Relaxed structures: HfZr3Au2

Films of HfZr3Au2 with (110) faces were cut to different thicknesses. Each has the bulk's composition, and bare surfaces. The in-plane lattice was held at the bulk's, and all atoms relaxed.

HfZr3Au2 (P4mm), relaxed in PBEsol:
{"group": "P4mm", "cell": {"a": 3.254, "c": 11.52}, "sites": [["Au", "1a", 0, 0, 0.3392], ["Au", "1b", 0.5, 0.5, 0.8475], ["Hf", "1a", 0, 0, 0], ["Zr", "1a", 0, 0, 0.6807], ["Zr", "1b", 0.5, 0.5, 0.1769], ["Zr", "1b", 0.5, 0.5, 0.4992]]}

The (110) surface of HfZr3Au2 (P4mm), 4.6 Å film, relaxed in r2SCAN:
12
Lattice="11.668 0 0 0 4.64 0 0 0 15.2994" pbc="T T F"
Au 1.752 0 6.283
Zr 9.747 0 6.597
Hf 0.206 2.32 6.644
Zr 3.468 2.32 6.606
Zr 5.692 0 6.677
Au 7.797 2.32 6.737
Au 7.797 0 8.562
Zr 5.692 2.32 8.623
Hf 0.206 0 8.655
Zr 3.468 0 8.693
Zr 9.747 2.32 8.702
Au 1.752 2.32 9.016

The (110) surface of HfZr3Au2 (P4mm), 4.6 Å film, relaxed in PBEsol:
12
Lattice="11.5235 0 0 0 4.6017 0 0 0 15.2994" pbc="T T F"
Au 1.738 0 6.265
Zr 9.623 0 6.592
Zr 3.43 2.301 6.631
Zr 5.62 0 6.673
Hf 0.197 2.301 6.662
Au 7.7 2.301 6.739
Hf 0.197 0 8.637
Au 7.7 0 8.561
Zr 5.62 2.301 8.626
Zr 3.43 0 8.668
Zr 9.623 2.301 8.707
Au 1.738 2.301 9.034

The (110) surface of HfZr3Au2 (P4mm), 6.9 Å film, relaxed in r2SCAN:
18
Lattice="11.668 0 0 0 4.64 0 0 0 17.5988" pbc="T T F"
Zr 9.592 0 6.411
Hf 0.06 2.32 6.467
Au 1.683 0 6.581
Au 7.819 2.32 6.641
Zr 5.931 0 6.704
Zr 3.597 2.32 6.693
Zr 3.651 0 8.799
Au 8.035 0 8.799
Hf 11.563 0 8.799
Au 1.508 2.32 8.799
Zr 5.862 2.32 8.799
Zr 9.669 2.32 8.799
Zr 5.931 0 10.895
Zr 3.597 2.32 10.906
Au 1.683 0 11.017
Au 7.819 2.32 10.958
Hf 0.06 2.32 11.132
Zr 9.592 0 11.188

The (110) surface of HfZr3Au2 (P4mm), 6.9 Å film, relaxed in PBEsol:
18
Lattice="11.5235 0 0 0 4.6017 0 0 0 17.5988" pbc="T T F"
Zr 9.488 0 6.405
Hf 0.031 2.301 6.463
Au 1.621 0 6.58
Au 7.77 2.301 6.638
Zr 5.865 0 6.758
Zr 3.549 2.301 6.755
Zr 3.58 0 8.799
Au 7.961 0 8.799
Hf 11.403 0 8.799
Au 1.476 2.301 8.799
Zr 5.817 2.301 8.799
Zr 9.559 2.301 8.799
Zr 5.865 0 10.84
Zr 3.549 2.301 10.844
Au 1.621 0 11.019
Au 7.77 2.301 10.961
Hf 0.031 2.301 11.136
Zr 9.488 0 11.194

The (110) surface of HfZr3Au2 (P4mm), 9.2 Å film, relaxed in r2SCAN:
24
Lattice="11.668 0 0 0 4.64 0 0 0 19.8981" pbc="T T F"
Zr 9.557 0 6.399
Hf 0.129 2.32 6.482
Au 1.772 0 6.581
Au 7.689 2.32 6.597
Zr 5.92 0 6.736
Zr 3.643 2.32 6.72
Hf 11.567 0 8.704
Zr 9.65 2.32 8.681
Zr 3.658 0 8.845
Au 7.976 0 8.795
Au 1.56 2.32 8.867
Zr 5.869 2.32 8.863
Au 1.56 0 11.031
Zr 5.869 0 11.035
Zr 3.658 2.32 11.053
Au 7.976 2.32 11.103
Zr 9.65 0 11.218
Hf 11.567 2.32 11.194
Zr 3.643 0 13.179
Zr 5.92 2.32 13.162
Au 7.689 0 13.301
Au 1.772 2.32 13.317
Hf 0.129 0 13.416
Zr 9.557 2.32 13.499

The (110) surface of HfZr3Au2 (P4mm), 9.2 Å film, relaxed in PBEsol:
24
Lattice="11.5235 0 0 0 4.6017 0 0 0 19.8981" pbc="T T F"
Zr 9.429 0 6.414
Hf 0.12 2.301 6.492
Au 1.759 0 6.6
Au 7.589 2.301 6.612
Zr 5.837 0 6.788
Zr 3.617 2.301 6.776
Hf 11.412 0 8.7
Zr 9.534 2.301 8.677
Au 7.898 0 8.826
Zr 3.6 0 8.868
Au 1.528 2.301 8.883
Zr 5.814 2.301 8.887
Au 1.528 0 11.015
Zr 5.814 0 11.011
Zr 3.6 2.301 11.03
Au 7.898 2.301 11.072
Zr 9.534 0 11.221
Hf 11.412 2.301 11.198
Zr 3.617 0 13.122
Zr 5.837 2.301 13.111
Au 7.589 0 13.286
Au 1.759 2.301 13.299
Hf 0.12 0 13.406
Zr 9.429 2.301 13.484
